Relaxed point defects in NaTl4In5Se10 (R-3m)

Each is one defect in a periodic cell, named by the atoms that it adds and removes. Nearby atoms may have rearranged, and its site needn't be the most stable one. Unless it was free, the lattice is the bulk crystal's, which may come from another functional.

Se in place of one In atom (In79Na16Se161Tl64, charge +1), relaxed in r2SCAN+rVV10:
320
Lattice="-16.0401 0 0 -8.02 -13.8911 0 -8.02 4.6304 37.4284" pbc="T T T"
Na -18.044 -10.419 0.002
Na -14.035 -10.419 0.002
Na -10.024 -10.418 0
Na -6.015 -10.419 0.001
Na -16.039 -6.946 0.002
Na -12.03 -6.946 0.001
Na -8.021 -6.945 0
Na -4.01 -6.944 0.001
Na -14.035 -3.473 0
Na -10.025 -3.473 -0.001
Na -6.015 -3.473 -0.001
Na -2.006 -3.473 0.001
Na -12.03 0 0
Na -8.019 0 0.001
Na -4.01 0 0.001
Na 0.001 0 0
Se -20.048 -11.571 1.896
Se -16.04 -11.569 1.902
Se -12.029 -11.571 1.896
Se -8.02 -11.572 1.897
Se -18.042 -8.1 1.902
Se -14.036 -8.1 1.899
Se -10.026 -8.099 1.895
Se -6.013 -8.098 1.893
Se -16.039 -4.626 1.895
Se -12.03 -4.626 1.894
Se -8.019 -4.625 1.893
Se -4.01 -4.625 1.895
Se -14.034 -1.153 1.896
Se -10.024 -1.151 1.893
Se -6.014 -1.152 1.897
Se -2.004 -1.152 1.893
In -22.058 -12.731 3.43
In -18.051 -12.733 3.431
In -14.038 -12.731 3.432
In -10.032 -12.734 3.43
In -20.058 -9.261 3.431
In -16.043 -9.259 3.44
In -12.035 -9.26 3.431
In -8.023 -9.257 3.429
In -18.05 -5.784 3.431
In -14.04 -5.787 3.43
In -10.029 -5.786 3.428
In -6.021 -5.787 3.428
In -16.047 -2.314 3.429
In -12.033 -2.314 3.428
In -8.027 -2.315 3.428
In -4.012 -2.314 3.43
Se -22.067 -10.42 4.963
Se -18.058 -10.421 4.967
Se -14.037 -10.422 4.97
Se -10.028 -10.42 4.96
Se -20.058 -6.946 4.959
Se -16.049 -6.94 4.967
Se -12.036 -6.945 4.96
Se -8.028 -6.945 4.96
Se -18.053 -3.472 4.964
Se -14.042 -3.471 4.959
Se -10.033 -3.475 4.96
Se -6.023 -3.473 4.957
Se -16.047 0 4.959
Se -12.04 -0.004 4.962
Se -8.027 -0.002 4.96
Se -4.018 -0.004 4.964
Tl -24.063 -11.579 7.236
Tl -20.065 -11.581 7.24
Tl -16.043 -11.574 7.236
Tl -12.021 -11.579 7.24
Tl -22.06 -8.099 7.232
Tl -18.049 -8.099 7.234
Tl -14.038 -8.099 7.235
Tl -10.027 -8.099 7.232
Tl -20.054 -4.626 7.233
Tl -16.043 -4.613 7.241
Tl -12.032 -4.626 7.233
Tl -8.023 -4.627 7.232
Tl -18.044 -1.153 7.237
Tl -14.043 -1.154 7.236
Tl -10.029 -1.157 7.234
Tl -6.018 -1.156 7.234
Se -24.062 -9.264 9.548
Se -20.053 -9.258 9.539
Se -16.04 -9.256 9.539
Se -12.028 -9.258 9.54
Se -22.057 -5.783 9.542
Se -18.042 -5.78 9.541
Se -14.038 -5.778 9.54
Se -10.026 -5.783 9.547
Se -8.02 -2.311 9.545
Se -10.031 1.163 9.539
Se -6.013 1.163 9.54
Se -20.045 -2.305 9.551
Se -16.043 -2.29 9.587
Se -12.038 -2.307 9.551
Se -18.027 1.15 9.583
Se -14.055 1.15 9.587
In -22.056 -10.417 11.072
In -18.049 -10.416 11.061
In -14.039 -10.415 11.062
In -10.033 -10.419 11.072
In -20.052 -6.944 11.057
In -16.042 -6.944 11.062
In -12.04 -6.946 11.059
In -8.022 -6.945 11.061
In -18.048 -3.473 11.074
In -14.042 -3.474 11.074
In -10.03 -3.468 11.064
In -6.017 -3.471 11.062
In -16.044 0.002 11.137
In -12.032 0.005 11.075
In -8.025 0.007 11.057
In -4.014 0.007 11.073
Se -20.05 -11.572 12.609
Se -16.046 -11.573 12.593
Se -12.045 -11.572 12.61
Se -24.068 -11.546 12.646
Se -22.058 -8.106 12.595
Se -18.051 -8.105 12.592
Se -14.045 -8.107 12.597
Se -10.034 -8.106 12.595
Se -20.054 -4.633 12.598
Se -16.048 -4.64 12.609
Se -12.038 -4.633 12.598
Se -8.026 -4.632 12.605
Se -18.079 -1.174 12.649
Se -14.016 -1.176 12.648
Se -10.032 -1.155 12.599
Se -6.022 -1.155 12.594
Tl -22.042 -5.796 14.85
Tl -8.02 -2.3 14.849
Tl -20.045 -9.256 14.881
Tl -16.043 -9.258 14.885
Tl -12.042 -9.256 14.879
Tl -24.064 -9.204 14.885
Tl -18.045 -5.795 14.879
Tl -14.04 -5.797 14.88
Tl -10.039 -5.796 14.851
Tl -20.097 -2.342 14.884
Tl -16.044 -2.321 14.887
Tl -11.986 -2.346 14.886
Tl -18.054 1.164 14.884
Tl -14.032 1.163 14.883
Tl -10.022 1.167 14.879
Tl -6.024 1.166 14.879
Se -26.059 -10.401 17.172
Se -22.055 -10.401 17.17
Se -18.044 -10.415 17.199
Se -14.029 -10.414 17.2
Se -24.054 -6.881 17.197
Se -20.055 -6.936 17.212
Se -16.039 -6.936 17.199
Se -12.02 -6.938 17.206
Se -22.107 -3.5 17.2
Se -18.056 -3.471 17.171
Se -14.018 -3.471 17.168
Se -9.967 -3.499 17.194
Se -20.055 -0.008 17.167
Se -16.037 0.006 17.175
Se -12.019 -0.005 17.173
Se -8.016 -0.006 17.202
In -24.058 -11.572 18.699
In -20.05 -11.572 18.713
In -22.05 -8.112 18.713
In -18.043 -8.103 18.728
In -14.037 -8.1 18.725
In -10.027 -8.108 18.71
In -20.038 -4.627 18.716
In -16.039 -4.629 18.712
In -12.038 -4.629 18.711
Se -8.021 -4.628 18.711
In -18.044 -1.156 18.697
In -14.036 -1.157 18.697
In -10.027 -1.148 18.71
In -6.007 -1.144 18.711
In -8.02 2.316 18.725
In -4.01 2.314 18.711
Se -24.064 -9.252 20.219
Se -16.041 -9.265 20.25
Se -12.022 -9.252 20.249
Se -22.11 -5.758 20.225
Se -9.972 -5.758 20.226
Se -8.019 -2.377 20.224
Se -20.06 -2.32 20.217
Se -16.043 -2.32 20.222
Se -12.024 -2.32 20.214
Se -18.048 1.159 20.222
Se -14.033 1.156 20.223
Se -20.06 -9.251 20.255
Se -18.059 -5.787 20.256
Se -14.023 -5.785 20.253
Se -10.025 1.144 20.251
Se -6.021 1.146 20.254
Tl -26.054 -10.425 22.546
Tl -22.059 -10.425 22.543
Tl -18.046 -10.421 22.542
Tl -14.025 -10.423 22.539
Tl -20.094 -6.914 22.539
Tl -16.037 -6.938 22.539
Tl -11.983 -6.918 22.537
Tl -18.04 -3.461 22.545
Tl -14.034 -3.462 22.545
Tl -8.013 -0.054 22.54
Tl -20.038 -0.001 22.545
Tl -16.037 -0.001 22.54
Tl -12.035 -0.002 22.545
Tl -24.059 -6.959 22.574
Tl -22.038 -3.463 22.573
Tl -10.036 -3.464 22.571
Se -26.057 -8.104 24.829
Se -22.051 -8.105 24.83
Se -18.063 -8.084 24.777
Se -14.003 -8.088 24.779
Se -24.054 -4.629 24.823
Se -20.04 -4.627 24.826
Se -16.033 -4.62 24.818
Se -12.024 -4.625 24.827
Se -22.044 -1.153 24.829
Se -18.038 -1.153 24.833
Se -14.03 -1.155 24.829
Se -10.021 -1.155 24.831
Se -20.036 2.312 24.82
Se -16.031 2.314 24.831
Se -12.033 2.313 24.818
Se -8.011 2.286 24.779
In -16.037 -9.263 26.289
In -28.065 -9.264 26.352
In -24.059 -9.268 26.367
In -20.046 -9.263 26.35
In -26.064 -5.791 26.362
In -22.048 -5.79 26.362
In -18.04 -5.788 26.351
In -14.031 -5.788 26.35
In -24.055 -2.315 26.364
In -20.043 -2.317 26.367
In -16.035 -2.315 26.363
In -12.031 -2.316 26.366
In -22.049 1.158 26.354
In -18.039 1.157 26.364
In -14.033 1.154 26.364
In -10.024 1.157 26.351
Se -18.025 -10.411 27.839
Se -14.052 -10.411 27.841
Se -16.038 -6.97 27.839
Se -26.07 -10.423 27.888
Se -22.049 -10.423 27.883
Se -20.043 -6.953 27.876
Se -12.036 -6.955 27.877
Se -24.059 -6.949 27.878
Se -22.055 -3.479 27.882
Se -18.041 -3.481 27.883
Se -14.038 -3.483 27.885
Se -10.024 -3.477 27.88
Se -20.05 -0.002 27.883
Se -16.041 -0.005 27.889
Se -12.026 -0.001 27.885
Se -8.021 0.002 27.877
Tl -26.063 -8.104 30.193
Tl -22.053 -8.103 30.193
Tl -18.039 -8.107 30.189
Tl -14.036 -8.107 30.189
Tl -24.058 -4.633 30.195
Tl -20.049 -4.634 30.194
Tl -16.038 -4.647 30.186
Tl -12.026 -4.634 30.194
Tl -22.055 -1.162 30.194
Tl -18.042 -1.161 30.193
Tl -14.032 -1.162 30.191
Tl -10.021 -1.163 30.194
Tl -20.058 2.318 30.187
Tl -16.038 2.314 30.191
Tl -12.016 2.32 30.186
Tl -8.017 2.318 30.19
Se -28.065 -9.258 32.466
Se -24.053 -9.259 32.468
Se -20.041 -9.257 32.466
Se -16.032 -9.259 32.469
Se -26.057 -5.787 32.47
Se -22.048 -5.786 32.47
Se -18.04 -5.79 32.466
Se -14.027 -5.79 32.466
Se -24.053 -2.315 32.469
Se -20.043 -2.315 32.469
Se -16.033 -2.321 32.462
Se -12.021 -2.316 32.469
Se -22.051 1.158 32.465
Se -18.043 1.161 32.46
Se -14.022 1.162 32.46
Se -10.014 1.158 32.468
In -28.065 -6.946 33.999
In -24.055 -6.947 34
In -20.046 -6.947 34
In -16.036 -6.945 34
In -26.059 -3.474 34.001
In -22.051 -3.474 34.001
In -18.04 -3.476 33.999
In -14.03 -3.475 33.998
In -24.054 -0.003 33.999
In -20.047 -0.001 33.998
In -16.036 -0.002 33.989
In -12.026 -0.002 33.998
In -22.05 3.47 34
In -18.041 3.471 33.997
In -14.03 3.473 33.998
In -10.021 3.472 33.999
Se -30.076 -8.108 35.533
Se -26.066 -8.109 35.535
Se -22.056 -8.109 35.536
Se -18.046 -8.108 35.535
Se -28.071 -4.635 35.537
Se -24.061 -4.636 35.537
Se -20.051 -4.635 35.535
Se -16.04 -4.634 35.535
Se -26.066 -1.161 35.535
Se -22.054 -1.162 35.536
Se -18.045 -1.162 35.529
Se -14.039 -1.161 35.529
Se -24.062 2.31 35.534
Se -20.05 2.311 35.534
Se -16.041 2.308 35.528
Se -12.031 2.31 35.533

Na in place of one Se atom (In80Na17Se159Tl64, charge +1), relaxed in r2SCAN+rVV10:
320
Lattice="-16.0401 0 0 -8.02 -13.8911 0 -8.02 4.6304 37.4284" pbc="T T T"
Na -12.068 -6.965 0.023
Na -12.056 0 0.001
Na -7.416 -4.142 1.562
Se -20.063 -11.58 1.831
Se -10.052 -8.282 1.788
Se -12.197 -4.566 1.791
Se -16.054 -11.601 1.898
Se -12.067 -11.623 1.874
Se -8.034 -11.612 1.882
Se -18.073 -8.099 1.895
Se -14.064 -8.117 1.868
Se -6.052 -8.041 1.917
Se -4.227 -4.686 1.897
Se -16.1 -4.636 1.876
Se -6.171 -1.314 1.901
Se -14.072 -1.15 1.884
Se -9.976 -1.235 1.927
Se -2.057 -1.187 1.865
In -9.781 -5.656 3.034
In -22.087 -12.753 3.412
In -10.067 -12.766 3.423
In -18.096 -12.687 3.414
In -14.023 -12.667 3.437
In -20.04 -9.32 3.415
In -16.036 -9.252 3.441
In -8.074 -9.289 3.413
In -12.026 -9.216 3.425
In -17.995 -5.803 3.429
In -13.997 -5.806 3.424
In -4.079 -2.353 3.383
In -16.086 -2.334 3.427
In -12.076 -2.348 3.414
In -5.853 -6.034 3.763
In -8.148 -2.022 3.808
Se -11.854 -6.843 4.78
Se -22.063 -10.432 4.909
Se -18.049 -10.414 4.947
Se -6.161 -3.554 4.874
Se -18.135 -3.504 4.919
Se -4.088 -0.058 4.917
Se -16.088 -0.028 4.95
Se -12.04 0.001 4.907
Se -10.055 -10.462 4.953
Se -14.015 -10.362 4.965
Se -7.989 -7.03 5.019
Se -15.991 -6.949 4.964
Se -14.081 -3.476 4.955
Se -10.078 -3.402 5.026
Se -19.878 -7.032 5.061
Se -8.008 0.223 5.077
Tl -24.055 -11.57 7.234
Tl -20.049 -11.574 7.24
Tl -12.044 -11.603 7.245
Tl -10.044 -8.106 7.219
Tl -13.905 -8.019 7.175
Tl -8.098 -4.68 7.225
Tl -16.069 -4.621 7.244
Tl -12.043 -4.646 7.223
Tl -18.066 -1.164 7.244
Tl -14.027 -1.149 7.235
Tl -22.047 -8.154 7.285
Tl -20.09 -4.609 7.328
Tl -6.018 -1.199 7.334
Tl -10.065 -1.116 7.294
Tl -16.027 -11.437 7.382
Tl -17.936 -8.137 7.367
Se -24.052 -9.255 9.527
Se -12.025 -9.272 9.535
Se -22.068 -5.791 9.534
Se -18.065 -5.776 9.524
Se -14.049 -5.765 9.534
Se -10.043 -5.794 9.537
Se -20.053 -2.308 9.546
Se -16.044 -2.298 9.517
Se -12.025 -2.3 9.526
Se -8.035 -2.319 9.535
Se -6.024 1.144 9.52
Se -18.04 1.157 9.514
Se -14.021 1.173 9.539
Se -18.032 -12.682 9.565
Se -20.003 -9.266 9.563
Se -15.976 -9.211 9.583
In -22.047 -10.415 11.075
In -18.032 -10.405 11.121
In -14.011 -10.411 11.094
In -10.022 -10.417 11.056
In -20.061 -6.943 11.072
In -16.027 -6.918 11.098
In -12.036 -6.941 11.069
In -8.031 -6.949 11.071
In -18.044 -3.464 11.072
In -14.034 -3.463 11.056
In -10.038 -3.476 11.072
In -6.029 -3.479 11.073
In -16.039 0.009 11.057
In -12.029 0.013 11.076
In -8.027 -0.003 11.072
In -4.008 0.008 11.071
Se -24.068 -11.573 12.582
Se -20.059 -11.578 12.624
Se -16.021 -11.577 12.605
Se -12.027 -11.584 12.589
Se -22.062 -8.106 12.595
Se -18.041 -8.077 12.606
Se -14.017 -8.089 12.615
Se -10.032 -8.109 12.59
Se -20.055 -4.63 12.589
Se -16.049 -4.614 12.588
Se -12.04 -4.627 12.594
Se -8.032 -4.635 12.593
Se -18.046 -1.153 12.585
Se -14.043 -1.16 12.58
Se -10.033 -1.157 12.593
Se -6.02 -1.157 12.586
Tl -24.061 -9.26 14.897
Tl -20.05 -9.253 14.908
Tl -16.035 -9.254 14.904
Tl -12.023 -9.26 14.909
Tl -22.054 -5.786 14.898
Tl -18.047 -5.773 14.911
Tl -14.035 -5.778 14.908
Tl -10.026 -5.787 14.896
Tl -20.052 -2.311 14.899
Tl -16.041 -2.306 14.911
Tl -12.034 -2.311 14.896
Tl -8.02 -2.313 14.901
Tl -18.043 1.16 14.907
Tl -14.043 1.156 14.901
Tl -10.02 1.158 14.905
Tl -6.007 1.153 14.91
Se -26.059 -10.416 17.187
Se -22.048 -10.415 17.183
Se -18.037 -10.412 17.188
Se -14.031 -10.415 17.19
Se -24.055 -6.941 17.186
Se -20.045 -6.938 17.193
Se -16.037 -6.94 17.19
Se -12.028 -6.943 17.185
Se -22.05 -3.468 17.187
Se -18.043 -3.467 17.191
Se -14.032 -3.466 17.186
Se -10.021 -3.469 17.186
Se -20.045 0.002 17.192
Se -16.042 0.002 17.188
Se -12.024 0.007 17.183
Se -8.012 0.003 17.192
In -26.063 -8.103 18.718
In -22.054 -8.103 18.719
In -18.043 -8.103 18.724
In -14.035 -8.103 18.721
In -24.057 -4.629 18.719
In -20.051 -4.629 18.725
In -16.038 -4.628 18.721
In -12.03 -4.629 18.719
In -22.055 -1.159 18.723
In -18.044 -1.157 18.724
In -14.034 -1.157 18.715
In -10.024 -1.157 18.718
In -20.047 2.316 18.72
In -16.039 2.317 18.717
In -12.026 2.317 18.716
In -8.02 2.317 18.723
Se -24.06 -9.266 20.243
Se -20.053 -9.265 20.247
Se -12.031 -9.263 20.246
Se -22.058 -5.792 20.25
Se -18.045 -5.79 20.248
Se -14.036 -5.79 20.245
Se -10.028 -5.791 20.243
Se -20.05 -2.317 20.249
Se -16.039 -2.316 20.246
Se -12.033 -2.316 20.242
Se -8.024 -2.32 20.25
Se -18.045 1.156 20.246
Se -14.038 1.154 20.237
Se -10.028 1.155 20.247
Se -6.015 1.156 20.248
Se -16.04 -9.263 20.252
Tl -26.062 -10.423 22.539
Tl -22.053 -10.427 22.539
Tl -18.042 -10.42 22.545
Tl -14.03 -10.42 22.547
Tl -24.057 -6.954 22.538
Tl -20.043 -6.95 22.542
Tl -16.036 -6.946 22.549
Tl -12.031 -6.948 22.541
Tl -22.045 -3.472 22.538
Tl -18.035 -3.47 22.542
Tl -14.035 -3.473 22.54
Tl -10.029 -3.473 22.536
Tl -20.042 0.001 22.541
Tl -16.037 -0.001 22.539
Tl -12.032 -0.001 22.541
Tl -8.017 0.002 22.542
Se -26.064 -8.111 24.83
Se -22.042 -8.109 24.83
Se -24.051 -4.628 24.808
Se -20.033 -4.634 24.837
Se -16.032 -4.629 24.849
Se -12.032 -4.632 24.835
Se -22.043 -1.15 24.835
Se -18.035 -1.157 24.845
Se -14.032 -1.159 24.84
Se -10.02 -1.153 24.832
Se -20.04 2.312 24.847
Se -16.033 2.312 24.84
Se -12.022 2.314 24.842
Se -18.034 -8.104 24.852
Se -14.029 -8.104 24.854
Se -8.011 2.317 24.851
In -26.057 -5.79 26.339
In -22.053 -5.79 26.345
In -24.055 -2.322 26.345
In -28.063 -9.266 26.37
In -24.056 -9.264 26.356
In -20.047 -9.266 26.368
In -16.035 -9.265 26.381
In -18.039 -5.791 26.374
In -14.031 -5.79 26.373
In -20.045 -2.321 26.363
In -16.035 -2.32 26.372
In -12.026 -2.318 26.36
In -22.049 1.152 26.372
In -18.04 1.153 26.37
In -14.031 1.152 26.365
In -10.022 1.152 26.369
Se -26.056 -10.423 27.901
Se -22.06 -10.425 27.895
Se -18.052 -10.431 27.908
Se -14.024 -10.428 27.908
Se -20.066 -6.951 27.896
Se -24.06 -6.943 27.87
Se -16.037 -6.945 27.911
Se -12.01 -6.944 27.896
Se -22.061 -3.486 27.878
Se -18.05 -3.476 27.906
Se -14.027 -3.474 27.904
Se -10.017 -3.488 27.869
Se -20.048 -0.014 27.904
Se -16.039 -0.008 27.902
Se -12.031 -0.012 27.897
Se -8.024 -0.022 27.897
Tl -13.993 -8.085 30.15
Tl -8.012 2.281 30.148
Tl -26.043 -8.104 30.175
Tl -22.089 -8.105 30.17
Tl -18.068 -8.089 30.152
Tl -24.062 -4.641 30.173
Tl -20.065 -4.633 30.179
Tl -16.038 -4.614 30.197
Tl -12.016 -4.625 30.175
Tl -22.056 -1.185 30.175
Tl -18.039 -1.16 30.196
Tl -14.045 -1.158 30.192
Tl -10.032 -1.194 30.168
Tl -20.028 2.299 30.195
Tl -16.042 2.299 30.189
Tl -12.054 2.296 30.186
Se -20.064 -9.242 32.414
Se -16.002 -9.24 32.374
Se -22.041 1.144 32.442
Se -10.011 1.13 32.411
Se -28.046 -9.257 32.45
Se -24.064 -9.301 32.529
Se -26.061 -5.795 32.488
Se -22.068 -5.801 32.477
Se -18.043 -5.775 32.45
Se -14.02 -5.777 32.455
Se -24.068 -2.334 32.474
Se -20.038 -2.314 32.487
Se -16.035 -2.299 32.533
Se -12.055 -2.312 32.517
Se -18.022 1.149 32.538
Se -14.048 1.148 32.545
In -9.963 3.506 33.842
In -16.032 -6.95 33.948
In -22.055 3.479 33.936
In -28.076 -6.955 33.991
In -24.065 -6.956 34.017
In -20.048 -6.951 33.974
In -26.069 -3.483 34.013
In -22.06 -3.484 33.999
In -18.053 -3.483 34.014
In -14.043 -3.482 34.028
In -24.057 -0.009 33.968
In -20.062 -0.009 34.006
In -12.012 -0.001 33.991
In -18.056 3.464 34.032
In -14.018 3.477 34.003
In -16.05 -0.011 34.091
Se -11.876 2.396 35.427
Se -30.095 -8.117 35.502
Se -22.052 -8.128 35.549
Se -18.033 -8.124 35.469
Se -20.064 -4.653 35.532
Se -16.042 -4.678 35.524
Se -26.077 -1.152 35.542
Se -22.075 -1.164 35.53
Se -24.068 2.328 35.461
Se -20.096 2.336 35.52
Se -26.082 -8.12 35.558
Se -28.084 -4.645 35.552
Se -24.07 -4.644 35.553
Se -18.069 -1.173 35.607
Se -14.071 -1.139 35.654
Se -16.032 2.249 35.672
Na -13.611 1.368 37.113
Na -24.077 -9.257 37.422
Na -20.049 -9.245 37.418
Na -18.066 -5.891 37.378
Na -26.067 -5.786 37.415
Na -22.059 -5.788 37.421
Na -14.05 -5.801 37.42
Na -16.125 -2.541 37.375
Na -28.071 -2.329 37.424
Na -24.062 -2.319 37.418
Na -26.041 1.146 37.419
Na -22.164 1.194 37.376
Na -18.313 1.202 37.355
Na -8.042 4.613 37.397
